Relaxed structures from a DFT study of the intrinsic stacking fault on (111) in a random zinc-blende Ga0.75Al0.25Sb alloy

They can include metastable forms and reference structures, such as a clean host or a free molecule. Learned potentials proposed many of the starting structures, and made any amorphous part.

The alloy (18 Al, 54 Ga and 72 Sb atoms), relaxed in r2SCAN:
144
Lattice="13.0355 -7.5261 0 0 15.0521 0 -2.1726 1.2543 21.321" pbc="T T T"
Al 10.868 -1.251 0.444
Ga 6.526 6.272 0.447
Ga 0.004 10.036 0.446
Ga 4.35 10.032 0.442
Ga 8.691 10.023 0.45
Al 6.518 -1.258 0.45
Ga -0.006 2.507 0.462
Al 4.34 2.517 0.452
Ga 8.695 2.518 0.452
Ga 2.173 6.281 0.456
Ga 10.863 6.269 0.458
Ga 2.162 13.792 0.457
Sb 8.697 -5.022 3.121
Sb 6.529 -1.257 3.134
Sb 10.862 -1.259 3.13
Sb 2.159 -1.247 3.123
Sb -0.006 2.51 3.132
Sb 4.344 2.528 3.131
Sb 8.688 2.504 3.127
Sb 2.16 6.273 3.126
Sb 6.532 6.267 3.119
Sb 10.861 6.266 3.129
Sb -0.01 10.022 3.116
Sb 4.359 10.044 3.114
Ga 6.533 -3.766 4.015
Ga 10.86 -3.764 4.022
Al 4.343 0.008 4.015
Ga 8.7 -0.003 4.02
Ga 2.162 3.767 4.018
Ga 6.522 3.767 4.015
Ga 10.862 3.755 4.009
Ga -0.011 7.52 4.02
Al 4.349 7.527 4.008
Ga 8.696 7.527 4.013
Al 2.166 11.286 4.007
Ga -0.011 15.055 4.015
Sb 6.526 -3.764 6.671
Sb 10.867 -3.765 6.678
Sb 4.331 0.006 6.68
Sb 8.701 -0.003 6.673
Sb 2.165 3.765 6.674
Sb 6.51 3.773 6.671
Sb 10.872 3.755 6.666
Sb 0.002 7.521 6.676
Sb 4.345 7.533 6.68
Sb 8.695 7.537 6.67
Sb 2.165 11.278 6.679
Sb -0.006 15.049 6.673
Ga 10.865 -6.269 7.562
Ga 8.699 -2.512 7.557
Ga 2.157 1.257 7.56
Al 6.518 1.255 7.561
Ga 10.872 1.25 7.558
Ga -0.001 5.016 7.561
Ga 4.333 5.024 7.553
Al 8.696 5.019 7.557
Ga 2.166 8.773 7.567
Ga 6.524 8.784 7.555
Ga 0 12.539 7.559
Al 4.341 12.543 7.565
Sb 4.347 -2.498 10.23
Sb 8.696 -2.507 10.216
Sb 2.162 1.247 10.217
Sb 6.533 1.252 10.231
Sb 10.868 1.254 10.217
Sb -0.001 5.011 10.219
Sb 4.335 5.02 10.21
Sb 8.704 5.011 10.226
Sb 2.164 8.776 10.222
Sb 6.53 8.787 10.211
Sb 10.865 8.777 10.222
Sb 0.003 12.539 10.217
Ga 8.696 -5.012 11.097
Ga 6.524 -1.257 11.111
Ga 10.868 -1.252 11.096
Ga -0.001 2.504 11.106
Al 4.343 2.505 11.108
Ga 8.703 2.507 11.113
Ga 2.163 6.27 11.104
Al 6.517 6.27 11.103
Ga 10.873 6.268 11.107
Ga -0.003 10.034 11.104
Al 4.347 10.036 11.111
Ga 2.167 13.798 11.108
Sb 6.511 -1.258 13.765
Sb 10.873 -1.242 13.753
Sb 0.008 2.502 13.765
Sb 4.344 2.507 13.778
Sb 8.691 2.525 13.768
Sb 2.17 6.272 13.764
Sb 6.498 6.268 13.772
Sb 10.869 6.272 13.763
Sb 0 10.041 13.763
Sb 4.339 10.03 13.781
Sb 8.677 10.04 13.755
Sb 2.173 13.795 13.767
Al 10.86 -3.758 14.643
Ga 0.006 7.537 14.644
Ga 0.006 15.045 14.645
Ga 4.344 -0.005 14.652
Al 8.691 0.005 14.653
Ga 2.176 3.765 14.653
Ga 6.513 3.764 14.658
Ga 10.867 3.768 14.652
Ga 4.334 7.524 14.664
Al 8.679 7.523 14.652
Ga 2.169 11.29 14.657
Ga 6.508 11.289 14.653
Sb 10.853 -3.759 17.312
Sb 4.359 -0.012 17.309
Sb 8.697 0.002 17.324
Sb 2.178 3.77 17.309
Sb 6.522 3.761 17.313
Sb 10.862 3.769 17.311
Sb 0.002 7.544 17.303
Sb 4.341 7.527 17.318
Sb 8.678 7.518 17.321
Sb 2.173 11.29 17.314
Sb 6.521 11.283 17.311
Sb -0.002 15.042 17.303
Ga 8.683 -2.509 18.209
Al 2.177 1.248 18.198
Ga 6.523 1.255 18.199
Ga 10.868 1.265 18.199
Al -0.005 5.03 18.204
Ga 4.354 5.02 18.199
Ga 8.688 5.012 18.208
Ga 2.172 8.785 18.204
Ga 6.511 8.778 18.206
Al 10.856 8.777 18.21
Ga 0 12.539 18.202
Ga 4.352 12.533 18.196
Sb 8.687 -2.52 20.877
Sb 2.158 1.249 20.88
Sb 6.517 1.267 20.869
Sb 10.876 1.264 20.869
Sb -0.015 5.029 20.885
Sb 4.352 5.023 20.872
Sb 8.695 5.018 20.881
Sb 2.175 8.776 20.878
Sb 6.522 8.776 20.879
Sb 10.86 8.78 20.892
Sb 0.002 12.543 20.877
Sb 4.351 12.531 20.869

The alloy (18 Al, 54 Ga and 72 Sb atoms), relaxed in r2SCAN:
144
Lattice="13.0355 -7.5261 0 0 15.0521 0 0 -2.5087 21.321" pbc="T T T"
Al 8.689 -5.021 0.448
Al 6.512 -1.247 0.447
Ga 8.699 2.51 0.448
Ga 6.521 6.267 0.442
Ga 4.335 10.032 0.442
Ga 2.169 -1.261 0.462
Ga 10.869 -1.243 0.451
Al 0.005 2.511 0.455
Ga 4.346 2.514 0.46
Ga 2.175 6.276 0.453
Ga 10.863 6.26 0.454
Ga 0.003 10.036 0.454
Sb 8.701 -5.02 3.132
Sb 13.033 -5.023 3.137
Sb 2.169 -1.257 3.132
Sb 10.862 -1.257 3.126
Sb 6.517 -1.237 3.127
Sb 4.332 2.507 3.128
Sb 8.705 2.504 3.12
Sb 2.162 6.261 3.12
Sb 6.53 6.28 3.114
Sb 10.869 6.266 3.123
Sb 0.001 10.032 3.126
Sb 4.333 10.043 3.114
Ga 13.034 -7.53 4.022
Al 6.515 -3.756 4.013
Ga 10.87 -3.764 4.021
Ga 4.337 0.001 4.018
Ga 8.694 0.003 4.014
Ga 13.034 -0.005 4.01
Ga 2.162 3.757 4.021
Al 6.522 3.763 4.009
Ga 10.87 3.763 4.013
Al 4.339 7.526 4.006
Ga 8.704 7.523 4.014
Ga 2.165 11.29 4.015
Sb 6.503 -3.758 6.678
Sb 10.872 -3.766 6.674
Sb 0.005 -0.003 6.678
Sb 4.338 0.002 6.674
Sb 8.682 0.01 6.67
Sb 2.175 3.758 6.677
Sb 6.518 3.77 6.68
Sb 10.868 3.773 6.67
Sb 0.009 7.519 6.667
Sb 4.338 7.517 6.677
Sb 8.698 7.525 6.67
Sb 2.167 11.285 6.673
Ga 10.871 -6.274 7.557
Ga 4.33 -2.505 7.561
Al 8.689 -2.507 7.562
Ga 2.171 1.254 7.562
Ga 6.505 1.261 7.553
Al 10.868 1.257 7.557
Ga 0.008 5.015 7.558
Ga 4.339 5.012 7.566
Ga 8.697 5.022 7.555
Ga 2.172 8.777 7.56
Al 6.513 8.781 7.564
Ga 0.002 12.547 7.562
Sb 10.866 -6.267 10.216
Sb 4.333 -2.512 10.217
Sb 8.704 -2.508 10.231
Sb 2.17 1.251 10.219
Sb 6.505 1.26 10.209
Sb 10.874 1.251 10.227
Sb 0.002 5.02 10.218
Sb 4.335 5.017 10.221
Sb 8.701 5.027 10.211
Sb 2.174 8.78 10.218
Sb 6.518 8.795 10.23
Sb 0 12.543 10.222
Ga 8.696 -5.018 11.111
Ga 2.17 -1.257 11.106
Al 6.515 -1.255 11.108
Ga 10.874 -1.254 11.113
Ga 0.004 2.513 11.096
Ga 4.334 2.51 11.104
Al 8.688 2.51 11.103
Ga 2.168 6.273 11.104
Al 6.518 6.276 11.111
Ga 10.867 6.28 11.097
Ga 0.009 10.033 11.107
Ga 4.339 10.037 11.108
Sb 8.685 -5.024 13.766
Sb 2.183 -1.265 13.765
Sb 6.519 -1.26 13.777
Sb 10.865 -1.241 13.769
Sb 0.013 2.516 13.754
Sb 4.344 2.506 13.764
Sb 8.672 2.5 13.772
Sb 2.175 6.273 13.763
Sb 6.514 6.263 13.782
Sb 10.852 6.274 13.755
Sb 0.009 10.03 13.763
Sb 4.349 10.029 13.766
Al 0 0.001 14.646
Ga 4.351 -0.001 14.649
Ga 2.179 3.771 14.646
Ga 2.181 11.278 14.644
Ga 6.518 -3.77 14.654
Al 10.866 -3.76 14.651
Ga 8.687 -0.002 14.66
Ga 6.508 3.757 14.665
Al 10.854 3.757 14.65
Ga 0.007 7.527 14.652
Ga 4.344 7.524 14.655
Ga 8.682 7.524 14.655
Sb 13.027 -7.521 17.315
Sb 6.532 -3.772 17.311
Sb 10.87 -3.758 17.321
Sb 4.352 0.007 17.304
Sb 8.693 -0.002 17.316
Sb 2.171 3.782 17.305
Sb 6.512 3.761 17.319
Sb 10.852 3.755 17.318
Sb -0.001 7.53 17.312
Sb 4.345 7.527 17.312
Sb 8.693 7.521 17.314
Sb 2.172 11.279 17.301
Ga 10.856 -6.264 18.206
Al 4.348 -2.511 18.198
Ga 8.698 -2.509 18.203
Ga 10.861 1.249 18.207
Al 2.174 1.267 18.202
Ga 6.522 1.254 18.205
Ga 0.002 5.027 18.207
Ga 4.343 5.023 18.202
Ga 8.684 5.012 18.202
Al 13.029 5.011 18.209
Ga 2.172 8.776 18.2
Ga 6.52 8.773 18.195
Sb 10.864 -6.26 20.875
Sb 4.329 -2.5 20.881
Sb 8.698 -2.502 20.873
Sb 6.519 1.248 20.879
Sb 10.868 1.249 20.879
Sb 2.184 1.264 20.883
Sb 0.007 5.022 20.88
Sb 4.345 5.016 20.876
Sb 8.695 5.004 20.872
Sb 13.034 5.007 20.888
Sb 2.169 8.781 20.875
Sb 6.506 8.776 20.868

The alloy (18 Al, 54 Ga and 72 Sb atoms), relaxed in r2SCAN:
144
Lattice="13.0355 -7.5261 0 0 15.0521 0 2.1726 1.2543 21.3214" pbc="T T T"
Ga 6.507 -1.259 0.449
Al 10.864 -1.255 0.445
Al 8.685 2.516 0.443
Ga 6.515 6.275 0.446
Ga 4.348 10.035 0.443
Ga 8.693 10.03 0.445
Ga 13.037 -5.026 0.461
Ga 4.343 2.506 0.461
Ga 13.044 2.52 0.453
Al 2.178 6.276 0.451
Ga 10.871 6.272 0.453
Ga 2.176 13.795 0.465
Sb 13.042 -5.019 3.128
Sb 10.875 -1.254 3.13
Sb 6.505 -1.247 3.118
Sb 4.341 2.509 3.131
Sb 8.689 2.527 3.125
Sb 13.035 2.506 3.127
Sb 2.172 6.269 3.134
Sb 6.504 6.269 3.12
Sb 10.877 6.267 3.123
Sb 4.335 10.021 3.113
Sb 8.703 10.043 3.116
Sb 2.174 13.793 3.133
Ga 10.876 -3.763 4.015
Ga 4.338 0.003 4.016
Al 8.688 0.009 4.012
Ga 13.045 -0.001 4.021
Ga 2.173 3.762 4.023
Ga 6.509 3.766 4.017
Ga 10.866 3.765 4.013
Ga 4.337 7.52 4.019
Al 8.692 7.525 4.007
Ga 13.042 7.527 4.014
Ga 2.174 11.281 4.011
Al 6.511 11.287 4.006
Sb 10.87 -3.763 6.671
Sb 4.34 -0.003 6.674
Sb 8.676 0.007 6.678
Sb 13.045 -0.003 6.673
Sb 2.178 3.761 6.679
Sb 6.511 3.765 6.673
Sb 10.854 3.772 6.67
Sb 4.348 7.521 6.675
Sb 8.689 7.532 6.679
Sb 13.04 7.536 6.67
Sb 2.182 11.28 6.667
Sb 6.509 11.279 6.678
Al 8.685 -2.508 7.564
Ga 13.043 -2.512 7.557
Ga 2.174 1.257 7.562
Ga 6.502 1.258 7.56
Al 10.862 1.255 7.562
Ga 4.344 5.016 7.562
Ga 8.678 5.023 7.553
Al 13.04 5.018 7.557
Ga 2.181 8.775 7.558
Ga 6.51 8.774 7.566
Ga 10.867 8.784 7.554
Ga 4.344 12.539 7.56
Sb 8.688 -2.498 10.23
Sb 13.037 -2.507 10.216
Sb 6.503 1.248 10.217
Sb 2.17 1.251 10.222
Sb 10.874 1.251 10.231
Sb 4.341 5.011 10.219
Sb 8.676 5.02 10.209
Sb 13.045 5.01 10.226
Sb 2.173 8.779 10.217
Sb 6.506 8.776 10.221
Sb 10.871 8.786 10.211
Sb 4.344 12.539 10.218
Ga 13.037 -5.012 11.097
Ga 6.509 -1.254 11.108
Ga 10.867 -1.257 11.111
Ga 4.341 2.503 11.106
Al 8.686 2.505 11.108
Ga 13.045 2.506 11.113
Ga 2.175 6.274 11.096
Ga 6.506 6.271 11.104
Al 10.86 6.27 11.102
Ga 4.339 10.034 11.105
Al 8.689 10.037 11.111
Ga 2.18 13.794 11.107
Sb 13.026 -5.011 13.755
Sb 6.523 -1.256 13.766
Sb 10.86 -1.258 13.766
Sb 4.357 2.502 13.764
Sb 8.695 2.507 13.778
Sb 13.04 2.525 13.769
Sb 2.187 6.283 13.754
Sb 6.519 6.272 13.764
Sb 10.849 6.267 13.772
Sb 4.351 10.04 13.763
Sb 8.689 10.03 13.781
Sb 2.184 13.799 13.763
Ga 4.355 -0.008 14.646
Al 2.174 3.768 14.644
Ga 6.525 3.764 14.649
Ga 4.354 7.536 14.647
Ga 2.182 11.294 14.649
Ga 10.856 -3.763 14.656
Ga 8.692 -0.005 14.651
Al 13.04 0.005 14.653
Ga 10.862 3.764 14.662
Ga 8.684 7.524 14.662
Al 13.028 7.524 14.652
Ga 6.519 11.291 14.656
Sb 10.864 -3.769 17.315
Sb 4.344 -0.009 17.305
Sb 8.702 -0.012 17.308
Sb 13.04 0.001 17.323
Sb 2.163 3.767 17.312
Sb 6.522 3.767 17.304
Sb 10.865 3.76 17.318
Sb 4.345 7.542 17.306
Sb 8.687 7.526 17.315
Sb 13.023 7.521 17.321
Sb 2.173 11.295 17.308
Sb 6.519 11.293 17.313
Ga 8.695 -2.515 18.202
Ga 13.028 -2.509 18.209
Al 6.524 1.249 18.2
Ga 10.864 1.25 18.201
Al 2.167 1.251 18.211
Al 4.343 5.024 18.205
Ga 8.69 5.019 18.198
Ga 13.036 5.015 18.204
Ga 2.174 8.793 18.199
Ga 6.52 8.787 18.195
Ga 10.855 8.778 18.209
Ga 4.345 12.539 18.203
Sb 8.692 -2.511 20.876
Sb 13.04 -2.523 20.877
Sb 10.849 1.249 20.871
Sb 2.179 1.251 20.894
Sb 6.513 1.254 20.886
Sb 4.343 5.009 20.886
Sb 8.674 5.025 20.87
Sb 13.045 5.023 20.875
Sb 2.176 8.797 20.87
Sb 6.527 8.788 20.867
Sb 10.865 8.774 20.882
Sb 4.351 12.548 20.878

The alloy (18 Al, 54 Ga and 72 Sb atoms), relaxed in r2SCAN:
144
Lattice="13.0355 -7.5261 0 0 15.0521 0 0 -2.5087 21.321" pbc="T T T"
Ga 10.862 -6.28 0.436
Ga 4.333 -2.514 0.429
Al 8.694 -2.512 0.43
Ga 2.172 1.25 0.447
Al 6.518 1.253 0.436
Ga 10.869 1.263 0.431
Al 0.006 5.016 0.436
Ga 4.348 5.021 0.427
Ga 8.693 5.023 0.426
Ga 2.17 8.791 0.426
Ga 6.514 8.776 0.424
Ga -0.001 12.543 0.437
Sb 10.868 -6.267 3.108
Sb 4.332 -2.509 3.1
Sb 8.707 -2.504 3.112
Sb 6.519 1.239 3.117
Sb 2.172 1.254 3.115
Sb 10.864 1.26 3.107
Sb 0.002 5.02 3.118
Sb 4.336 5.008 3.098
Sb 8.699 5.02 3.099
Sb 2.163 8.791 3.099
Sb 6.527 8.773 3.096
Sb 0 12.548 3.108
Al 6.52 -3.76 3.995
Ga 10.874 -3.764 4.01
Ga 0 0.001 4.004
Ga 4.338 -0.006 4.005
Ga 8.699 0.002 4.007
Ga 2.169 3.759 4.007
Al 6.519 3.76 4.003
Ga 10.869 3.77 3.997
Ga 0 7.531 4.001
Al 4.339 7.523 3.994
Ga 8.704 7.525 3.996
Ga 2.163 11.294 4.002
Sb 6.502 -3.758 6.675
Sb 10.875 -3.77 6.676
Sb 0.005 -0.001 6.677
Sb 4.338 -0.003 6.675
Sb 8.682 0.009 6.675
Sb 2.176 3.755 6.678
Sb 6.515 3.769 6.686
Sb 10.866 3.778 6.669
Sb 0.009 7.521 6.67
Sb 4.334 7.514 6.679
Sb 8.698 7.527 6.668
Sb 2.165 11.286 6.674
Ga 10.871 -6.278 7.564
Ga 4.329 -2.509 7.567
Al 8.689 -2.51 7.563
Ga 2.172 1.251 7.567
Ga 6.504 1.259 7.56
Al 10.867 1.26 7.56
Ga 0.009 5.014 7.562
Ga 4.336 5.01 7.575
Ga 8.695 5.023 7.56
Ga 2.172 8.778 7.567
Al 6.511 8.779 7.564
Ga 0 12.548 7.567
Sb 10.866 -6.269 10.223
Sb 4.333 -2.516 10.222
Sb 8.704 -2.511 10.233
Sb 2.17 1.249 10.224
Sb 10.873 1.249 10.229
Sb 6.504 1.257 10.216
Sb 0.002 5.018 10.221
Sb 4.334 5.015 10.228
Sb 8.701 5.026 10.216
Sb 2.174 8.778 10.224
Sb 6.518 8.793 10.231
Sb 0 12.542 10.226
Ga 8.695 -5.019 11.115
Ga 2.17 -1.258 11.11
Al 6.516 -1.258 11.112
Ga 10.873 -1.254 11.116
Ga 0.004 2.513 11.1
Ga 4.334 2.509 11.109
Al 8.688 2.509 11.106
Ga 2.167 6.273 11.11
Al 6.518 6.276 11.114
Ga 10.867 6.278 11.103
Ga 0.008 10.033 11.111
Ga 4.339 10.035 11.113
Sb 8.686 -5.02 13.77
Sb 2.184 -1.26 13.768
Sb 6.52 -1.256 13.782
Sb 10.864 -1.237 13.772
Sb 0.013 2.521 13.758
Sb 4.344 2.51 13.769
Sb 8.672 2.506 13.776
Sb 2.174 6.277 13.768
Sb 6.513 6.269 13.783
Sb 10.851 6.279 13.761
Sb 0.008 10.037 13.766
Sb 4.348 10.033 13.77
Al 0.001 0.005 14.647
Ga 2.18 11.282 14.647
Ga 6.518 -3.768 14.658
Al 10.866 -3.757 14.656
Ga 4.352 0.002 14.653
Ga 8.687 0.003 14.663
Ga 2.18 3.773 14.652
Ga 6.508 3.763 14.667
Al 10.854 3.761 14.656
Ga 0.005 7.532 14.654
Ga 4.343 7.527 14.659
Ga 8.68 7.527 14.659
Sb 13.028 -7.524 17.317
Sb 6.533 -3.777 17.316
Sb 10.87 -3.765 17.327
Sb 4.355 0.002 17.309
Sb 8.693 -0.004 17.319
Sb 13.033 0.002 17.313
Sb 2.171 3.776 17.312
Sb 6.512 3.763 17.321
Sb 10.85 3.754 17.326
Sb 4.344 7.525 17.315
Sb 8.69 7.52 17.317
Sb 2.17 11.276 17.305
Ga 10.856 -6.275 18.205
Al 4.349 -2.518 18.196
Ga 8.699 -2.511 18.199
Ga 10.861 1.247 18.207
Al 2.176 1.258 18.201
Ga 6.524 1.258 18.201
Ga 0.001 5.028 18.203
Ga 4.343 5.021 18.202
Ga 8.683 5.015 18.205
Al 13.03 5.011 18.208
Ga 2.171 8.773 18.199
Ga 6.518 8.771 18.2
Sb 10.868 -6.287 20.859
Sb 4.337 -2.515 20.867
Sb 8.702 -2.503 20.855
Sb 2.185 1.247 20.869
Sb 6.52 1.263 20.86
Sb 10.864 1.259 20.864
Sb 0.003 5.029 20.86
Sb 4.339 5.019 20.86
Sb 8.69 5.019 20.862
Sb 2.166 8.784 20.858
Sb 6.507 8.777 20.859
Sb 0.002 12.542 20.878

The alloy (18 Al, 54 Ga and 72 Sb atoms), relaxed in r2SCAN:
144
Lattice="13.0355 -7.5261 0 0 15.0521 0 2.1726 1.2543 21.3208" pbc="T T T"
Al 8.692 -2.515 0.429
Al 13.042 -2.511 0.436
Ga 2.173 1.25 0.445
Al 6.514 1.259 0.435
Ga 10.872 1.263 0.427
Ga 4.35 5.024 0.435
Ga 8.689 5.018 0.426
Ga 13.035 5.015 0.44
Ga 2.174 8.786 0.43
Ga 6.508 8.776 0.422
Ga 10.865 8.773 0.433
Ga 4.333 12.539 0.429
Sb 8.702 -2.517 3.111
Sb 13.042 -2.505 3.119
Sb 2.173 1.26 3.114
Sb 6.505 1.258 3.115
Sb 10.878 1.258 3.101
Sb 4.345 5.018 3.108
Sb 8.689 5.003 3.101
Sb 13.036 5.019 3.111
Sb 2.175 8.782 3.104
Sb 6.504 8.771 3.095
Sb 10.872 8.785 3.105
Sb 4.335 12.551 3.101
Ga 10.879 -3.765 4.009
Ga 4.334 0.002 4.006
Al 8.694 0.005 4.001
Ga 13.046 0.004 4.002
Ga 2.177 3.766 4.008
Ga 6.513 3.764 4.005
Ga 10.866 3.762 3.994
Ga 4.339 7.522 4
Al 8.689 7.522 3.996
Ga 13.041 7.531 3.998
Ga 2.173 11.288 3.997
Al 6.511 11.284 3.999
Sb 10.872 -3.763 6.677
Sb 4.338 -0.004 6.677
Sb 8.679 0.007 6.679
Sb 13.048 -0.003 6.671
Sb 2.181 3.763 6.68
Sb 6.512 3.764 6.676
Sb 10.851 3.772 6.667
Sb 4.347 7.52 6.674
Sb 8.687 7.532 6.682
Sb 13.04 7.539 6.669
Sb 2.182 11.281 6.668
Sb 6.506 11.277 6.682
Al 8.684 -2.509 7.567
Ga 13.046 -2.511 7.563
Ga 2.173 1.259 7.568
Ga 6.503 1.257 7.565
Al 10.865 1.256 7.564
Ga 4.346 5.017 7.568
Ga 8.678 5.023 7.561
Al 13.038 5.02 7.556
Ga 2.182 8.777 7.563
Ga 6.508 8.772 7.574
Ga 10.867 8.783 7.561
Ga 4.342 12.539 7.569
Sb 8.689 -2.496 10.233
Sb 13.039 -2.505 10.221
Sb 6.506 1.248 10.221
Sb 2.172 1.253 10.226
Sb 10.877 1.253 10.234
Sb 4.343 5.013 10.224
Sb 8.678 5.021 10.216
Sb 13.045 5.011 10.226
Sb 2.175 8.781 10.221
Sb 6.507 8.776 10.227
Sb 10.873 8.788 10.216
Sb 4.346 12.54 10.225
Ga 13.038 -5.011 11.101
Ga 6.511 -1.254 11.113
Ga 10.867 -1.256 11.115
Ga 4.342 2.504 11.109
Al 8.688 2.505 11.112
Ga 13.046 2.508 11.117
Ga 2.176 6.275 11.101
Ga 6.507 6.271 11.11
Al 10.861 6.27 11.107
Ga 4.339 10.034 11.11
Al 8.69 10.038 11.114
Ga 2.179 13.794 11.109
Sb 13.022 -5.013 13.76
Sb 6.519 -1.259 13.771
Sb 10.856 -1.26 13.77
Sb 4.354 2.499 13.767
Sb 8.691 2.504 13.782
Sb 13.035 2.522 13.772
Sb 2.183 6.28 13.758
Sb 6.515 6.27 13.769
Sb 10.844 6.266 13.776
Sb 4.345 10.037 13.767
Sb 8.683 10.028 13.784
Sb 2.178 13.795 13.765
Ga 4.351 -0.01 14.647
Al 2.172 3.765 14.647
Ga 10.852 -3.765 14.659
Ga 8.689 -0.006 14.659
Al 13.037 0.004 14.656
Ga 6.523 3.762 14.653
Ga 10.859 3.763 14.664
Ga 4.351 7.534 14.651
Ga 8.68 7.523 14.667
Al 13.025 7.522 14.656
Ga 2.177 11.292 14.654
Ga 6.514 11.288 14.659
Sb 10.865 -3.766 17.317
Sb 4.345 -0.01 17.304
Sb 8.708 -0.009 17.316
Sb 13.044 0.003 17.327
Sb 2.168 3.769 17.316
Sb 6.529 3.769 17.308
Sb 10.868 3.763 17.32
Sb 4.346 7.543 17.311
Sb 8.688 7.531 17.321
Sb 13.025 7.522 17.326
Sb 2.172 11.295 17.313
Sb 6.519 11.292 17.316
Ga 8.692 -2.515 18.199
Ga 13.031 -2.508 18.203
Al 6.523 1.248 18.195
Al 2.17 1.251 18.208
Ga 10.873 1.255 18.202
Al 4.351 5.026 18.202
Ga 8.697 5.025 18.198
Ga 13.035 5.015 18.206
Ga 2.176 8.793 18.202
Ga 6.517 8.786 18.199
Ga 10.858 8.781 18.208
Ga 4.345 12.538 18.201
Sb 8.677 -2.513 20.857
Sb 13.039 -2.523 20.857
Sb 6.509 1.248 20.865
Sb 2.176 1.25 20.877
Sb 10.872 1.261 20.858
Sb 4.36 5.012 20.871
Sb 8.689 5.029 20.856
Sb 13.037 5.022 20.863
Sb 2.179 8.79 20.858
Sb 6.511 8.78 20.858
Sb 10.861 8.781 20.865
Sb 4.339 12.544 20.861

The alloy (18 Al, 54 Ga and 72 Sb atoms), relaxed in r2SCAN:
144
Lattice="13.0355 -7.5261 0 0 15.0521 0 -2.1726 1.2543 21.3211" pbc="T T T"
Al 8.692 -2.514 0.431
Ga 2.169 1.251 0.443
Al 6.522 1.258 0.435
Ga 10.87 1.262 0.428
Al 0.005 5.016 0.438
Ga 4.352 5.019 0.433
Ga 8.689 5.022 0.431
Ga 2.171 8.785 0.423
Ga 6.516 8.779 0.427
Ga 10.861 8.772 0.436
Ga -0.004 12.545 0.433
Ga 4.34 12.534 0.427
Sb 10.86 -6.265 3.108
Sb 8.698 -2.507 3.116
Sb 2.162 1.256 3.11
Sb 6.537 1.26 3.116
Sb 10.867 1.255 3.103
Sb -0.004 5.018 3.121
Sb 4.346 5.003 3.104
Sb 8.69 5.021 3.106
Sb 2.16 8.771 3.095
Sb 6.527 8.784 3.1
Sb 4.356 12.533 3.098
Sb -0.01 12.552 3.103
Ga 6.532 -3.765 4.001
Ga 10.864 -3.763 4.016
Ga -0.011 0.005 4
Al 4.35 0.002 3.997
Ga 8.706 0 4.008
Ga 2.169 3.761 4.004
Ga 6.523 3.766 4.003
Ga 10.862 3.763 3.994
Ga -0.006 7.524 4.006
Al 4.345 7.523 3.997
Ga 8.696 7.531 3.997
Al 2.167 11.285 3.996
Sb 6.526 -3.763 6.672
Sb 10.869 -3.765 6.685
Sb 4.33 0.004 6.677
Sb 8.705 -0.005 6.675
Sb 2.168 3.763 6.675
Sb 6.506 3.773 6.672
Sb 10.87 3.756 6.666
Sb 0.002 7.522 6.677
Sb 4.341 7.532 6.682
Sb 8.693 7.539 6.669
Sb 2.161 11.278 6.68
Sb -0.009 15.05 6.673
Ga 10.862 -6.269 7.57
Ga 8.698 -2.513 7.565
Ga 2.156 1.255 7.565
Al 6.518 1.253 7.562
Ga 10.872 1.253 7.565
Ga 0.001 5.017 7.567
Ga 4.332 5.024 7.562
Al 8.693 5.021 7.558
Ga 2.164 8.774 7.574
Ga 6.521 8.784 7.56
Ga -0.004 12.541 7.565
Al 4.339 12.542 7.566
Sb 4.345 -2.496 10.232
Sb 8.694 -2.506 10.223
Sb 2.161 1.248 10.22
Sb 6.532 1.252 10.232
Sb 10.865 1.255 10.222
Sb -0.002 5.012 10.224
Sb 4.332 5.021 10.216
Sb 8.701 5.012 10.228
Sb 2.162 8.777 10.228
Sb 6.528 8.789 10.216
Sb 10.862 8.778 10.228
Sb 0.001 12.541 10.222
Ga 8.694 -5.011 11.103
Ga 6.522 -1.256 11.116
Ga 10.868 -1.251 11.101
Ga -0.002 2.504 11.109
Al 4.343 2.504 11.111
Ga 8.701 2.508 11.116
Ga 2.162 6.271 11.11
Al 6.516 6.271 11.107
Ga 10.871 6.268 11.111
Ga -0.005 10.035 11.109
Al 4.345 10.038 11.114
Ga 2.166 13.797 11.112
Sb 8.681 -5.013 13.761
Sb 6.515 -1.26 13.77
Sb 10.879 -1.246 13.758
Sb 0.013 2.499 13.768
Sb 4.35 2.503 13.781
Sb 8.694 2.522 13.772
Sb 2.174 6.27 13.77
Sb 6.502 6.266 13.776
Sb 10.873 6.27 13.766
Sb 0.003 10.037 13.767
Sb 4.342 10.029 13.784
Sb 2.178 13.793 13.769
Al 10.865 -3.761 14.647
Ga 0.009 15.042 14.648
Ga 4.346 -0.006 14.658
Al 8.695 0.003 14.655
Ga 2.181 3.762 14.654
Ga 6.516 3.763 14.663
Ga 10.87 3.767 14.654
Ga 0.009 7.535 14.652
Ga 4.337 7.524 14.667
Al 8.682 7.522 14.656
Ga 2.171 11.288 14.659
Ga 6.509 11.288 14.659
Sb 10.853 -3.756 17.316
Sb 4.358 -0.009 17.316
Sb 8.695 0.002 17.326
Sb 2.18 3.769 17.309
Sb 6.518 3.762 17.319
Sb 10.858 3.77 17.313
Sb -0.003 7.544 17.312
Sb 4.338 7.53 17.32
Sb 8.674 7.521 17.326
Sb 2.169 11.291 17.316
Sb 6.516 11.286 17.317
Sb -0.004 15.043 17.305
Ga 8.681 -2.508 18.205
Al 2.175 1.248 18.199
Ga 6.524 1.254 18.199
Ga 10.862 1.268 18.201
Al 0.002 5.026 18.202
Ga 4.349 5.024 18.199
Ga 8.685 5.014 18.207
Ga 2.17 8.787 18.203
Ga 6.508 8.78 18.207
Al 10.855 8.778 18.206
Ga -0.003 12.539 18.201
Ga 4.344 12.536 18.197
Sb 10.863 -6.272 20.874
Sb 8.694 -2.523 20.86
Sb 2.166 1.248 20.87
Sb 6.529 1.258 20.855
Sb 10.866 1.263 20.857
Sb 0.013 5.013 20.87
Sb 4.347 5.027 20.857
Sb 8.689 5.022 20.864
Sb 2.169 8.781 20.862
Sb 6.517 8.781 20.864
Sb -0.006 12.547 20.86
Sb 4.337 12.537 20.855
